Relaxed structures from a DFT study of Th at the coincidence interface of Ir(111) with O-terminated α-quartz SiO2(0001)

They can include metastable forms and reference structures, such as a clean host or a free molecule. Learned potentials proposed many of the starting structures, and made any amorphous part.

A periodic cell (Ir77O48Si20Th), relaxed in r2SCAN with the first 25 atoms held:
146
Lattice="9.5154 2.3545 0 -6.7967 7.0634 0 0.8996 0.0481 23.8872" pbc="T T T"
Ir -0.681 1.996 0.01
Ir 1.991 2.03 0.013
Ir 4.711 2.02 0.024
Ir 7.373 2.006 0.012
Ir -2.09 4.313 0.049
Ir -0.788 6.667 0.036
Ir 4.712 6.738 0.035
Ir 0.621 4.396 0.058
Si 3.661 5.939 20.969
Si 1.976 1.242 21.064
Si 6.921 3.018 21.11
Si -1.114 5.531 21.125
O 3.867 4.544 21.793
O -5.101 6.904 21.824
O 6.925 4.425 21.892
O 2.847 6.952 21.947
O -1.066 4.178 21.991
O 1.692 2.418 22.22
O -1.355 6.789 22.16
O 6.952 1.861 22.285
Ir 4.201 4.455 23.779
Ir -5.232 6.776 23.821
Ir 6.935 4.45 23.862
Ir -2.529 6.747 23.866
Ir 2.864 6.812 23.873
Ir 3.321 1.264 2.136
Ir 4.672 3.613 2.116
Ir 7.406 3.605 2.118
Ir -4.83 5.972 2.138
Ir 0.608 5.974 2.128
Ir 1.972 8.32 2.115
Ir 0.608 1.235 2.188
Ir -0.753 3.59 2.199
Ir 1.985 3.608 2.184
Ir -2.124 5.934 2.202
Ir 6.026 5.943 2.17
Ir 3.313 5.962 2.152
Ir -0.767 8.308 2.23
Ir 1.932 0.45 4.365
Ir -2.141 2.811 4.363
Ir 0.586 2.809 4.395
Ir 3.297 2.815 4.379
Ir 6.025 2.802 4.394
Ir 8.739 2.813 4.36
Ir -3.503 5.175 4.382
Ir -0.781 5.161 4.378
Ir 1.942 5.17 4.378
Ir 4.653 5.16 4.373
Ir -2.146 7.517 4.414
Ir 0.584 7.517 4.368
Ir 3.295 7.511 4.397
Ir -0.806 2.028 6.62
Ir 1.921 2.019 6.608
Ir 4.641 2.033 6.605
Ir 7.351 2.032 6.607
Ir -2.165 4.378 6.606
Ir 0.559 4.384 6.606
Ir 3.283 4.377 6.599
Ir 5.993 4.386 6.579
Ir -3.509 6.739 6.615
Ir -0.793 6.747 6.596
Ir 1.917 6.733 6.611
Ir 4.637 6.74 6.608
Ir 3.274 9.085 6.588
Ir 0.545 1.24 8.786
Ir -0.836 3.594 8.822
Ir 4.603 3.574 8.771
Ir 7.344 3.609 8.833
Ir -4.936 5.948 8.81
Ir -2.185 5.969 8.825
Ir 0.557 5.97 8.821
Ir 3.247 5.978 8.835
Ir 5.961 5.978 8.803
Ir 1.92 8.298 8.818
Ir 3.25 1.241 8.874
Ir 1.899 3.585 8.853
Ir -0.824 8.288 8.851
Ir 1.849 0.521 10.94
Ir 5.992 2.849 10.947
Ir 8.67 2.853 10.925
Ir 1.85 5.14 10.945
Ir 4.629 5.142 10.896
Ir -3.572 5.193 10.923
Ir -0.855 5.186 10.936
Ir 0.456 2.832 10.987
Ir 3.285 2.85 11.026
Ir -2.188 7.536 11.048
Ir 0.495 7.525 10.997
Ir -2.281 2.863 11.092
Th 3.223 7.356 12.515
O 0.424 0.236 12.714
O 0.041 2.828 12.938
O -4.048 5.297 12.923
O 3.354 2.838 13.008
O 2.003 5.273 12.963
O -2.098 7.62 13.03
O 0.823 7.491 13.076
O 6.805 5.361 13.161
Si 0.04 1.474 13.785
Si 4.4 1.93 13.843
Si 0.961 6.09 13.91
Si 5.982 6.471 13.944
O 5.741 2.796 14.199
O -0.318 5.315 14.43
O 4.466 6.028 14.519
O 8.301 3.217 14.6
O 1.25 1.631 14.788
O -2.82 4.897 15.149
O 2.002 6.529 15.107
O 3.801 1.522 15.304
Si 6.87 3.004 15.332
Si -1.326 5.153 15.688
Si 3.382 5.937 15.757
Si 2.329 1.28 15.893
O 6.865 1.716 16.323
O 6.622 4.324 16.263
O 3.185 4.446 16.308
O -4.686 6.807 16.305
O -0.999 3.824 16.537
O -1.233 6.47 16.582
O 3.751 6.915 16.961
O 2.024 2.236 17.152
Si -2.048 2.867 17.331
Si -0.549 7.704 17.368
Si 4.107 8.385 17.515
Si 2.525 3.696 17.606
O 2.804 9.166 18.031
O 1.29 4.574 18.165
O 6.407 6.057 18.21
O 5.062 1.252 18.279
O -1.143 1.997 18.308
O 0.681 7.135 18.255
O 3.647 3.452 18.731
O -4.392 5.925 18.743
Si 9.189 3.236 19.106
Si 1.249 5.892 19.122
Si 4.422 2.211 19.416
Si -3.513 4.742 19.386
O 2.785 6.043 19.602
O 0.958 1.517 19.837
O -2.202 5.466 19.956
O 8.217 2.64 20.233
O 5.633 2.877 20.202
O 3.463 1.401 20.434
O 0.325 5.716 20.418
O 5.165 6.402 20.562

A periodic cell (Ir78O48Si20Th), relaxed in r2SCAN with the first 25 atoms held:
147
Lattice="9.5154 2.3545 0 -6.7967 7.0634 0 0.8996 0.0481 23.8872" pbc="T T T"
Ir -0.681 1.996 0.01
Ir 1.991 2.03 0.013
Ir 4.711 2.02 0.024
Ir 7.373 2.006 0.012
Ir -2.09 4.313 0.049
Ir -0.788 6.667 0.036
Ir 4.712 6.738 0.035
Ir 0.621 4.396 0.058
Si 3.661 5.939 20.969
Si 1.976 1.242 21.064
Si 6.921 3.018 21.11
Si -1.114 5.531 21.125
O 3.867 4.544 21.793
O -5.101 6.904 21.824
O 6.925 4.425 21.892
O 2.847 6.952 21.947
O -1.066 4.178 21.991
O 1.692 2.418 22.22
O -1.355 6.789 22.16
O 6.952 1.861 22.285
Ir 4.201 4.455 23.779
Ir -5.232 6.776 23.821
Ir 6.935 4.45 23.862
Ir -2.529 6.747 23.866
Ir 2.864 6.812 23.873
Ir 3.342 1.264 2.133
Ir 4.693 3.618 2.121
Ir 7.434 3.62 2.112
Ir -4.806 5.977 2.133
Ir 0.63 5.981 2.122
Ir 1.994 8.33 2.111
Ir 0.637 1.244 2.19
Ir -0.725 3.598 2.195
Ir 2.013 3.622 2.178
Ir -2.1 5.944 2.207
Ir 3.337 5.969 2.154
Ir 6.053 5.951 2.169
Ir -0.73 8.317 2.225
Ir 1.991 0.466 4.365
Ir -2.088 2.825 4.356
Ir 0.643 2.827 4.389
Ir 3.357 2.828 4.363
Ir 6.074 2.827 4.38
Ir 8.794 2.829 4.363
Ir -3.444 5.191 4.386
Ir -0.723 5.177 4.371
Ir 2.002 5.188 4.373
Ir 4.707 5.177 4.38
Ir -2.075 7.541 4.4
Ir 0.642 7.535 4.369
Ir 3.354 7.529 4.393
Ir -0.713 2.057 6.608
Ir 2.005 2.062 6.595
Ir 4.719 2.057 6.608
Ir 7.441 2.06 6.604
Ir -2.076 4.407 6.593
Ir 0.647 4.412 6.595
Ir 3.362 4.41 6.619
Ir 6.078 4.411 6.577
Ir -6.156 6.758 6.58
Ir -3.433 6.768 6.605
Ir -0.703 6.773 6.594
Ir 1.998 6.759 6.603
Ir 4.719 6.759 6.603
Ir 0.644 1.273 8.779
Ir 3.379 1.29 8.809
Ir -0.734 3.627 8.806
Ir 2.014 3.64 8.838
Ir 4.727 3.634 8.796
Ir 7.465 3.638 8.802
Ir -4.793 5.999 8.755
Ir -2.068 5.997 8.826
Ir 0.653 5.989 8.815
Ir 6.095 6.003 8.775
Ir -0.708 8.325 8.833
Ir 2.01 8.324 8.846
Ir 3.386 5.968 8.856
Ir 2.003 0.546 10.908
Ir 6.104 2.857 10.912
Ir -0.716 5.181 10.946
Ir -3.448 5.282 10.944
Ir -2.077 2.9 11.021
Ir 0.639 2.86 10.966
Ir 3.418 2.869 11.023
Ir 8.823 2.871 10.956
Ir 2.031 5.246 11.007
Ir 4.802 5.208 10.98
Ir -2.058 7.571 11.028
Ir 0.629 7.565 11.003
Ir 3.426 7.591 10.956
O 6.034 5.274 12.799
O -4.521 5.356 12.765
O 9.025 2.475 12.863
O 0.542 7.625 13.032
O 2.113 5.474 13.101
O -2.088 7.561 13.051
O 3.584 2.876 13.153
Th 1.419 3.403 13.684
Si 5.635 6.566 13.74
Si 4.571 1.817 13.931
Si 1.122 6.486 13.928
O -0.582 2.574 14.015
Si -0.333 0.995 14.157
O 1.319 1.008 14.488
O 5.881 2.616 14.457
O -2.637 4.891 14.545
O 0.009 5.34 14.492
O 4.531 6.079 14.825
O 2.003 6.859 15.229
O 3.754 1.453 15.306
O 8.384 2.72 15.387
Si -1.345 5.18 15.447
Si 6.816 2.875 15.749
Si 2.297 1.025 15.794
Si 3.302 6.096 15.849
O 2.894 4.541 16.218
O -1.374 6.531 16.33
O 6.588 4.353 16.367
O -1.138 3.961 16.482
O -4.593 6.671 16.489
O 1.759 2.276 16.692
O 6.544 1.79 16.879
O 3.646 6.887 17.194
Si -2.087 2.974 17.354
Si 2.463 3.536 17.465
Si -0.684 7.442 17.486
Si 4.034 8.367 17.677
O 2.755 9.263 18.025
O 0.64 6.731 18.083
O 6.341 6.166 18.195
O -1.116 2.17 18.342
O 3.719 3.034 18.336
O 1.328 4.243 18.352
O -1.777 7.805 18.609
O -4.514 5.961 18.945
Si 9.176 3.346 19.106
Si 1.261 5.668 19.136
Si 4.467 2.042 19.404
Si -3.546 4.771 19.444
O 2.791 5.92 19.595
O 1.008 1.542 19.795
O -2.203 5.448 19.966
O 5.67 2.848 20.097
O 8.238 2.716 20.235
O 0.334 5.687 20.432
O 3.472 1.471 20.523
O 5.178 6.366 20.6

A periodic cell (Ir77O48Si20Th), relaxed in r2SCAN with the first 25 atoms held:
146
Lattice="9.5154 2.3545 0 -6.7967 7.0634 0 0.8996 0.0481 23.8872" pbc="T T T"
Ir -0.681 1.996 0.01
Ir 1.991 2.03 0.013
Ir 4.711 2.02 0.024
Ir 7.373 2.006 0.012
Ir -2.09 4.313 0.049
Ir -0.788 6.667 0.036
Ir 4.712 6.738 0.035
Ir 0.621 4.396 0.058
Si 3.661 5.939 20.969
Si 1.976 1.242 21.064
Si 6.921 3.018 21.11
Si -1.114 5.531 21.125
O 3.867 4.544 21.793
O -5.101 6.904 21.824
O 6.925 4.425 21.892
O 2.847 6.952 21.947
O -1.066 4.178 21.991
O 1.692 2.418 22.22
O -1.355 6.789 22.16
O 6.952 1.861 22.285
Ir 4.201 4.455 23.779
Ir -5.232 6.776 23.821
Ir 6.935 4.45 23.862
Ir -2.529 6.747 23.866
Ir 2.864 6.812 23.873
Ir 3.356 1.257 2.134
Ir 4.71 3.611 2.118
Ir 7.447 3.612 2.109
Ir -4.791 5.968 2.133
Ir 0.644 5.971 2.125
Ir 2.013 8.324 2.113
Ir 0.652 1.236 2.188
Ir -0.711 3.588 2.195
Ir 2.028 3.613 2.177
Ir -2.087 5.936 2.208
Ir 6.065 5.94 2.171
Ir 3.353 5.966 2.152
Ir -0.712 8.308 2.221
Ir -2.054 2.808 4.353
Ir 0.678 2.814 4.394
Ir 3.39 2.811 4.361
Ir 6.11 2.81 4.378
Ir 8.828 2.812 4.362
Ir -3.402 5.168 4.389
Ir -0.688 5.162 4.368
Ir 2.036 5.171 4.37
Ir 4.735 5.153 4.395
Ir -4.772 7.514 4.366
Ir -2.043 7.525 4.395
Ir 0.675 7.518 4.367
Ir 3.39 7.516 4.397
Ir -0.669 2.031 6.603
Ir 2.049 2.039 6.598
Ir 4.769 2.033 6.6
Ir 7.483 2.041 6.597
Ir -2.027 4.375 6.602
Ir 0.689 4.385 6.603
Ir 3.416 4.388 6.614
Ir 6.134 4.393 6.576
Ir -6.114 6.733 6.585
Ir -3.382 6.739 6.599
Ir -0.657 6.749 6.595
Ir 2.045 6.733 6.599
Ir 4.776 6.735 6.597
Ir -4.733 5.953 8.726
Ir 0.715 1.281 8.798
Ir 3.429 1.268 8.797
Ir -0.611 3.597 8.832
Ir 2.049 3.595 8.837
Ir 4.797 3.614 8.81
Ir 7.545 3.609 8.814
Ir 0.726 5.945 8.812
Ir 6.181 5.947 8.841
Ir -2.027 5.967 8.796
Ir -0.638 8.292 8.838
Ir 2.076 8.28 8.841
Ir 3.452 5.941 8.853
Ir 2.108 0.487 10.866
Ir 3.5 2.803 10.926
Ir 6.202 2.831 10.932
Ir 8.905 2.798 10.914
Ir -0.657 5.216 10.911
Ir -1.929 2.805 11.014
Ir 4.873 5.148 10.997
Ir -3.344 5.218 10.968
Ir 2.1 5.252 10.965
Ir -1.991 7.536 11.031
Ir 0.714 7.527 11.041
Ir 3.516 7.565 10.961
Th 0.904 3.047 12.507
O -4.692 5.406 12.675
O 0.053 0.475 12.811
O 5.345 5.199 12.922
O 3.157 2.683 12.973
O 1.842 5.09 13.043
O -2.071 7.596 13.036
O 0.711 7.492 13.056
O -1.292 2.576 13.254
Si 5.248 6.58 13.757
Si 4.186 1.784 13.876
Si 0.905 6.149 13.895
Si 8.795 3.598 14
O -0.389 5.178 14.245
O 5.325 2.743 14.512
O -2.979 4.825 14.538
O 0.667 1.81 14.767
O 4.137 6.261 14.858
O 7.915 2.777 15.001
O 3.278 1.261 15.105
Si -1.592 4.96 15.342
O 1.592 6.442 15.323
Si 6.442 2.759 15.667
Si 1.829 1.189 15.764
Si 3.012 5.973 15.939
O -5.255 6.717 16.133
O -1.378 3.579 16.172
O 2.918 4.415 16.381
O -1.554 6.151 16.448
O -0.382 8.47 16.487
O 6.343 4.053 16.629
O 1.783 2.109 17.072
O 3.36 6.867 17.223
Si 7.308 5.155 17.335
Si -0.815 7.24 17.406
Si 3.852 8.358 17.535
Si 2.429 3.481 17.623
O 0.529 6.679 18.107
O 2.634 9.21 18.127
O 6.347 6.139 18.157
O -1.133 2.161 18.342
O 1.249 4.219 18.436
O 3.703 3.112 18.528
O -1.841 7.83 18.502
O -4.44 5.986 18.593
Si 9.172 3.366 19.137
Si 1.222 5.665 19.161
Si -3.562 4.83 19.324
Si 4.461 2.001 19.422
O 2.75 5.904 19.623
O 1.023 1.552 19.797
O -2.226 5.465 19.958
O 5.705 2.762 20.098
O 8.283 2.772 20.319
O 0.338 5.723 20.487
O 5.113 6.482 20.498
O 3.496 1.394 20.557

A periodic cell (Ir77O48Si20Th), relaxed in r2SCAN with the first 25 atoms held:
146
Lattice="9.5154 2.3545 0 -6.7967 7.0634 0 0.8996 0.0481 23.8872" pbc="T T T"
Ir -0.681 1.996 0.01
Ir 1.991 2.03 0.013
Ir 4.711 2.02 0.024
Ir 7.373 2.006 0.012
Ir -2.09 4.313 0.049
Ir -0.788 6.667 0.036
Ir 4.712 6.738 0.035
Ir 0.621 4.396 0.058
Si 3.661 5.939 20.969
Si 1.976 1.242 21.064
Si 6.921 3.018 21.11
Si -1.114 5.531 21.125
O 3.867 4.544 21.793
O -5.101 6.904 21.824
O 6.925 4.425 21.892
O 2.847 6.952 21.947
O -1.066 4.178 21.991
O 1.692 2.418 22.22
O -1.355 6.789 22.16
O 6.952 1.861 22.285
Ir 4.201 4.455 23.779
Ir -5.232 6.776 23.821
Ir 6.935 4.45 23.862
Ir -2.529 6.747 23.866
Ir 2.864 6.812 23.873
Ir 3.335 1.255 2.133
Ir 4.683 3.618 2.12
Ir 7.421 3.61 2.114
Ir -4.811 5.968 2.136
Ir 0.624 5.972 2.122
Ir 1.988 8.325 2.11
Ir 0.628 1.233 2.189
Ir -0.737 3.589 2.197
Ir 2.004 3.611 2.178
Ir -2.107 5.934 2.204
Ir 6.046 5.938 2.174
Ir 3.331 5.962 2.152
Ir -0.741 8.31 2.225
Ir -2.091 2.806 4.368
Ir 0.63 2.812 4.393
Ir 3.337 2.809 4.361
Ir 6.046 2.804 4.388
Ir 8.776 2.815 4.358
Ir -3.462 5.18 4.38
Ir -0.74 5.163 4.373
Ir 1.982 5.17 4.374
Ir 4.687 5.169 4.389
Ir -4.827 7.518 4.374
Ir -2.096 7.524 4.399
Ir 0.625 7.518 4.364
Ir 3.334 7.516 4.39
Ir -0.746 2.039 6.617
Ir 1.978 2.031 6.615
Ir 4.697 2.042 6.602
Ir 7.421 2.043 6.595
Ir -2.104 4.387 6.596
Ir 0.617 4.388 6.599
Ir 3.333 4.382 6.611
Ir 6.053 4.391 6.564
Ir -6.18 6.748 6.586
Ir -3.46 6.746 6.612
Ir 1.975 6.736 6.598
Ir 4.695 6.737 6.602
Ir -0.737 6.753 6.595
Ir 0.64 1.244 8.842
Ir 3.311 1.244 8.845
Ir -0.761 3.588 8.836
Ir 4.688 3.593 8.79
Ir 7.426 3.605 8.807
Ir 3.333 5.915 8.83
Ir -4.844 6.004 8.79
Ir -2.114 5.979 8.812
Ir 0.621 5.956 8.814
Ir 6.056 5.971 8.763
Ir -0.735 8.3 8.823
Ir 1.969 8.314 8.8
Ir 1.957 3.575 8.87
Ir 6.052 2.816 10.92
Ir 8.743 2.785 10.934
Ir -3.493 5.209 10.887
Ir -0.789 5.174 10.944
Ir 3.301 7.496 10.879
Ir -2.144 2.855 11.023
Ir 0.533 2.856 11.004
Ir 3.383 2.893 10.966
Ir 1.978 5.155 10.999
Ir 4.747 5.22 10.969
Ir -2.023 7.519 10.982
Ir 0.633 7.529 11.039
Th 2.134 0.567 12.37
O 6.171 5.31 12.823
O 9.341 2.445 12.873
O 2.111 5.222 12.947
O -4.274 5.423 12.869
O 3.26 2.682 13.018
O 0.578 7.409 13.024
O 0.363 2.577 13.052
O -2.26 7.603 13.071
Si 5.76 6.542 13.819
Si -0.182 1.338 13.928
Si 4.427 1.954 13.901
Si 1.135 6.137 13.852
O 5.703 2.849 14.303
O -0.039 5.201 14.478
O 1.217 0.939 14.732
O -2.605 4.879 14.691
O 4.577 6.046 14.779
O 8.108 3.616 14.916
O 2.021 6.667 15.107
O 3.723 1.551 15.31
Si -1.248 5.112 15.528
Si 6.713 3.089 15.556
Si 3.349 6.093 15.817
Si 2.288 1.207 15.936
O 6.799 1.723 16.396
O 3.116 4.602 16.388
O -1.248 6.447 16.438
O -1.171 3.815 16.492
O 6.377 4.307 16.57
O -4.415 6.867 16.682
O 1.765 2.396 16.864
O 3.648 7.085 17.043
Si -0.57 7.601 17.346
Si 7.325 5.329 17.426
Si 2.445 3.699 17.548
Si 4.054 8.491 17.675
O 9.558 2.354 17.949
O 6.287 6.283 18.2
O 0.698 7.039 18.186
O 1.231 4.478 18.265
O -1.725 8.146 18.337
O -1.256 2.209 18.482
O 3.589 3.239 18.583
O -4.653 5.968 19.048
Si 9.143 3.391 19.126
Si 1.248 5.846 19.13
Si 4.434 2.13 19.398
Si -3.594 4.835 19.485
O 2.796 5.992 19.595
O 0.961 1.588 19.844
O -2.243 5.527 19.991
O 8.231 2.67 20.235
O 5.637 2.864 20.162
O 0.318 5.749 20.427
O 3.473 1.382 20.462
O 5.194 6.364 20.645

A periodic cell (Ir78O48Si20Th), relaxed in r2SCAN with the first 25 atoms held:
147
Lattice="9.5154 2.3545 0 -6.7967 7.0634 0 0.8996 0.0481 23.8872" pbc="T T T"
Ir -0.681 1.996 0.01
Ir 1.991 2.03 0.013
Ir 4.711 2.02 0.024
Ir 7.373 2.006 0.012
Ir -2.09 4.313 0.049
Ir -0.788 6.667 0.036
Ir 4.712 6.738 0.035
Ir 0.621 4.396 0.058
Si 3.661 5.939 20.969
Si 1.976 1.242 21.064
Si 6.921 3.018 21.11
Si -1.114 5.531 21.125
O 3.867 4.544 21.793
O -5.101 6.904 21.824
O 6.925 4.425 21.892
O 2.847 6.952 21.947
O -1.066 4.178 21.991
O 1.692 2.418 22.22
O -1.355 6.789 22.16
O 6.952 1.861 22.285
Ir 4.201 4.455 23.779
Ir -5.232 6.776 23.821
Ir 6.935 4.45 23.862
Ir -2.529 6.747 23.866
Ir 2.864 6.812 23.873
Ir 3.313 1.257 2.131
Ir 4.661 3.616 2.118
Ir 7.4 3.607 2.116
Ir -4.839 5.97 2.138
Ir 0.6 5.972 2.127
Ir 3.299 5.962 2.149
Ir 1.965 8.32 2.115
Ir 0.6 1.233 2.192
Ir -0.761 3.589 2.202
Ir 1.977 3.604 2.182
Ir -2.134 5.932 2.204
Ir 6.018 5.939 2.174
Ir -0.775 8.309 2.224
Ir 1.915 0.449 4.372
Ir -2.161 2.809 4.364
Ir 0.569 2.808 4.401
Ir 3.279 2.801 4.373
Ir 5.992 2.805 4.385
Ir 8.719 2.812 4.36
Ir -3.518 5.175 4.383
Ir -0.799 5.159 4.38
Ir 1.924 5.162 4.376
Ir 4.634 5.156 4.378
Ir -2.156 7.517 4.405
Ir 0.562 7.512 4.366
Ir 3.277 7.507 4.39
Ir -0.828 2.027 6.618
Ir 1.894 2.02 6.618
Ir 4.61 2.024 6.62
Ir 7.319 2.031 6.582
Ir -2.191 4.378 6.61
Ir 0.531 4.379 6.608
Ir 3.255 4.364 6.586
Ir 5.97 4.38 6.596
Ir -3.534 6.738 6.615
Ir -0.826 6.744 6.606
Ir 1.884 6.728 6.604
Ir 4.614 6.739 6.6
Ir 3.249 9.09 6.586
Ir 1.835 8.318 8.749
Ir 0.502 1.253 8.815
Ir -0.883 3.59 8.832
Ir 4.557 3.579 8.801
Ir 7.281 3.616 8.784
Ir 3.202 5.91 8.763
Ir -4.931 5.984 8.785
Ir -2.231 5.959 8.849
Ir 0.5 5.95 8.824
Ir 5.933 5.975 8.806
Ir 3.217 1.238 8.892
Ir 1.851 3.579 8.872
Ir -0.858 8.278 8.869
Ir 5.948 2.838 10.947
Ir 8.592 2.805 10.916
Ir -0.903 5.17 10.946
Ir 4.554 5.168 10.908
Ir 3.178 7.509 10.856
Ir 1.778 0.488 11.028
Ir 0.408 2.821 10.985
Ir 3.242 2.822 11.037
Ir -3.638 5.188 10.997
Ir 1.861 5.165 10.981
Ir 7.206 5.184 11.085
Ir -2.199 7.525 11.059
Ir 0.493 7.528 11.083
O 0.04 2.905 12.949
O 3.371 2.837 13.018
O 1.961 5.149 12.975
O -4.117 5.191 13.027
O -2.146 7.556 13.044
O 1.222 0.546 13.206
O 6.773 5.243 13.19
O 0.776 7.415 13.244
Th 3.123 7.918 13.543
Si 0.187 1.646 13.882
Si 4.328 1.849 13.863
Si 0.908 5.916 13.895
Si 5.94 6.337 13.98
O 5.7 2.646 14.317
O 8.425 2.981 14.378
O -0.409 5.2 14.418
O 4.429 5.876 14.613
O 3.537 1.409 15.225
O -2.885 4.777 15.213
O 1.933 6.278 15.183
O 0.903 2.083 15.253
Si 6.981 2.906 15.254
Si -1.397 5.159 15.7
Si 3.33 5.674 15.813
Si 2.119 1.281 15.95
O 6.85 4.3 16.097
O -5.135 6.762 16.101
O 7.054 1.685 16.335
O 3.131 4.196 16.364
O -1.289 6.579 16.432
O -1.014 3.959 16.702
O 3.681 6.733 16.957
Si -1.883 2.736 17.305
Si -0.482 7.667 17.317
O 2.181 1.964 17.407
Si 4.146 8.195 17.447
Si 2.532 3.511 17.733
O -0.845 1.713 17.954
O 0.704 6.941 18.138
O 5.2 1.261 18.283
O 1.29 4.379 18.276
O -4.01 5.668 18.262
O 6.596 5.64 18.42
O 3.026 8.857 18.369
O 3.723 3.424 18.793
Si 9.276 3.123 19.097
Si 1.249 5.778 19.124
Si -3.396 4.577 19.298
Si 4.463 2.139 19.432
O 2.771 5.965 19.606
O 0.917 1.55 19.886
O -2.169 5.396 19.926
O 8.142 2.689 20.131
O 5.581 2.809 20.317
O 3.441 1.301 20.363
O 0.322 5.739 20.423
O 5.109 6.483 20.455

A periodic cell (Ir78O48Si20Th), relaxed in r2SCAN with the first 25 atoms held:
147
Lattice="9.5154 2.3545 0 -6.7967 7.0634 0 0.8996 0.0481 23.8872" pbc="T T T"
Ir -0.681 1.996 0.01
Ir 1.991 2.03 0.013
Ir 4.711 2.02 0.024
Ir 7.373 2.006 0.012
Ir -2.09 4.313 0.049
Ir -0.788 6.667 0.036
Ir 4.712 6.738 0.035
Ir 0.621 4.396 0.058
Si 3.661 5.939 20.969
Si 1.976 1.242 21.064
Si 6.921 3.018 21.11
Si -1.114 5.531 21.125
O 3.867 4.544 21.793
O -5.101 6.904 21.824
O 6.925 4.425 21.892
O 2.847 6.952 21.947
O -1.066 4.178 21.991
O 1.692 2.418 22.22
O -1.355 6.789 22.16
O 6.952 1.861 22.285
Ir 4.201 4.455 23.779
Ir -5.232 6.776 23.821
Ir 6.935 4.45 23.862
Ir -2.529 6.747 23.866
Ir 2.864 6.812 23.873
Ir 3.361 1.242 2.132
Ir 4.713 3.595 2.118
Ir 7.453 3.598 2.111
Ir 3.356 5.941 2.144
Ir -4.79 5.956 2.133
Ir 0.648 5.955 2.127
Ir 2.02 8.311 2.108
Ir 0.655 1.217 2.189
Ir -0.708 3.573 2.196
Ir 2.031 3.595 2.179
Ir -2.08 5.918 2.207
Ir 6.073 5.928 2.164
Ir -0.706 8.287 2.226
Ir -2.045 2.774 4.358
Ir 0.688 2.779 4.385
Ir 3.402 2.782 4.361
Ir 6.122 2.776 4.384
Ir 8.834 2.773 4.364
Ir -3.404 5.138 4.375
Ir -0.681 5.131 4.369
Ir 2.046 5.138 4.375
Ir 4.754 5.121 4.376
Ir -4.766 7.478 4.364
Ir -2.031 7.491 4.399
Ir 0.686 7.485 4.371
Ir 3.398 7.471 4.386
Ir -0.665 1.984 6.589
Ir 2.072 1.984 6.591
Ir 4.795 1.99 6.588
Ir 7.506 1.984 6.612
Ir -2.012 4.333 6.594
Ir 0.703 4.343 6.594
Ir 3.428 4.337 6.614
Ir 6.141 4.343 6.585
Ir -6.093 6.683 6.588
Ir -3.369 6.683 6.602
Ir -0.647 6.701 6.614
Ir 2.063 6.69 6.6
Ir 4.782 6.682 6.583
Ir 0.703 1.19 8.733
Ir 3.495 1.223 8.756
Ir -0.635 3.541 8.779
Ir 4.816 3.539 8.825
Ir 7.544 3.537 8.829
Ir 2.106 3.556 8.813
Ir -4.715 5.858 8.754
Ir -1.978 5.924 8.786
Ir 0.751 5.909 8.823
Ir 6.188 5.87 8.813
Ir 3.461 5.868 8.871
Ir -0.614 8.239 8.862
Ir 2.097 8.223 8.862
Ir -4.675 7.48 10.802
Ir 0.754 2.749 10.895
Ir -3.275 5.124 10.917
Ir -0.641 5.09 10.931
Ir 6.204 2.746 10.95
Ir 8.953 2.732 10.975
Ir 3.467 2.756 10.986
Ir 2.086 5.092 11.007
Ir 4.913 5.099 10.99
Ir 3.532 7.423 11.019
Ir 0.724 7.458 11.045
Ir -1.889 2.742 11.074
Ir -1.971 7.46 11.087
O 5.306 5.019 12.944
O 3.28 2.712 12.997
O 9.426 2.662 12.978
O 1.845 4.994 12.964
O 0.664 7.39 13.029
O -1.395 2.646 13.153
O 4.051 7.317 13.253
O -2.225 7.59 13.279
Th -4.536 6.968 13.423
Si 0.93 6.01 13.825
Si -0.637 1.495 13.945
Si 5.092 6.233 13.93
Si 4.329 2.004 13.968
O -0.463 5.259 14.296
O -3.161 4.93 14.433
O 5.576 2.804 14.54
O 0.855 1.857 14.659
O 8.105 3.121 15.157
O 1.774 6.37 15.166
O 3.345 1.574 15.262
Si -1.7 4.999 15.288
O 4.435 5.684 15.28
Si 6.656 2.771 15.744
Si 1.848 1.481 15.887
Si 3.034 5.917 16.041
O -1.611 3.589 16.094
O -5.097 6.92 16.126
O -1.678 6.183 16.424
O -0.187 8.368 16.373
O 2.689 4.514 16.723
O 6.363 3.904 16.863
O 3.335 7.07 17.113
O 1.597 2.233 17.236
Si -0.793 7.227 17.33
Si 7.236 5.175 17.374
Si 3.885 8.504 17.503
Si 2.298 3.526 17.914
O 9.459 2.329 18.023
O 0.502 6.552 18.037
O 6.248 6.17 18.146
O -1.121 2.334 18.385
O -1.776 7.908 18.415
O 3.64 3.09 18.645
O -4.448 6.056 18.601
O 1.143 4.16 18.817
Si 9.154 3.472 19.119
Si 1.19 5.717 19.244
Si -3.584 4.872 19.328
Si 4.473 1.968 19.445
O 2.751 5.963 19.598
O 1.01 1.578 19.82
O -2.201 5.456 19.924
O 5.68 2.748 20.139
O 8.242 2.791 20.237
O 3.5 1.294 20.534
O 5.103 6.52 20.504
O 0.325 5.934 20.554
